Relaxed structures: Im-3m Na(110) on Immm Ti3B4(001)

3 cells of Na(110) on 4 of Ti3B4(001), with [1-10] along [100]; the film is strained by +3.7% and +2.5% in the plane and −2.5% along its normal. The learned potential PET-MAD placed the film on the substrate, for up to three pairs of terminations. DFT then relaxed up to 6 Å on each side of the interface, with the rest of the substrate held and the rest of the film rigid, and the same atoms of each slab alone.

The interface (B32Na12Ti24), relaxed in r2SCAN+rVV10:
68
Lattice="-6.0667 0 0 -3.0333 -6.5081 0 0 0 38.4" pbc="T T F"
Ti -6.069 -4.878 7.647
Ti -3.035 -4.878 7.647
Ti -6.069 -1.624 7.647
Ti -3.035 -1.624 7.647
B -7.585 -6.507 8.305
B -4.552 -6.507 8.305
B -4.552 -3.253 8.305
B -1.519 -3.253 8.305
B -6.069 -3.254 9.237
B -3.036 -3.254 9.237
B -3.036 0 9.237
B -0.002 0 9.237
Ti -7.585 -4.881 10.107
Ti -4.552 -4.881 10.107
Ti -4.552 -1.627 10.107
Ti -1.518 -1.627 10.107
B -6.068 -3.253 11.005
B -3.035 -3.253 11.005
B -3.035 0 11.005
B -0.001 0 11.005
B -7.585 -6.507 11.92
B -4.551 -6.507 11.92
B -4.551 -3.253 11.92
B -1.518 -3.253 11.92
Ti -6.067 -4.881 12.636
Ti -3.033 -4.881 12.636
Ti -6.067 -1.627 12.636
Ti -3.033 -1.627 12.636
Ti -4.55 -3.254 14.411
Ti -1.517 -3.254 14.411
Ti -4.55 0 14.411
Ti -1.517 0 14.411
B -6.067 -4.881 15.135
B -3.033 -4.881 15.135
B -6.067 -1.627 15.133
B -3.033 -1.628 15.133
B -7.582 -4.881 16.054
B -4.551 -4.881 16.054
B -4.55 -1.627 16.052
B -1.517 -1.627 16.052
Ti -3.033 -6.507 16.947
Ti -6.066 -3.254 16.949
Ti -3.033 -3.256 16.947
Ti -3.033 0 16.949
B -7.583 -4.881 17.826
B -4.55 -4.881 17.826
B -4.55 -1.627 17.819
B -1.516 -1.627 17.819
B -6.066 -4.881 18.721
B -3.033 -4.881 18.707
B -6.067 -1.62 18.703
B -3.033 -1.634 18.704
Ti -7.579 -3.249 19.44
Ti -4.554 -3.249 19.441
Ti -4.546 -0.005 19.441
Ti -1.521 -0.005 19.441
Na -6.061 -4.868 22.232
Na -3.032 -2.366 22.344
Na -6.066 -0.838 22.362
Na -2.998 -4.856 25.042
Na -6.032 -2.744 25.258
Na -3 -0.477 25.258
Na -6.046 -4.861 28.134
Na -3.012 -2.692 28.134
Na -6.046 -0.522 28.134
Na -3.012 -4.857 31.014
Na -6.045 -2.688 31.014
Na -3.012 -0.518 31.014

The strained slab of Im-3m Na(110) alone (Na12), relaxed in r2SCAN+rVV10:
12
Lattice="-6.0667 0 0 -3.0333 -6.5081 0 0 0 21.6" pbc="T T F"
Na -6.021 -4.856 6.513
Na -2.986 -2.687 6.514
Na -6.022 -0.523 6.509
Na -2.991 -4.859 9.332
Na -6.023 -2.689 9.329
Na -3 -0.517 9.333
Na -6.047 -4.859 12.211
Na -3.014 -2.689 12.211
Na -6.047 -0.52 12.211
Na -3.013 -4.855 15.091
Na -6.047 -2.685 15.091
Na -3.013 -0.516 15.091
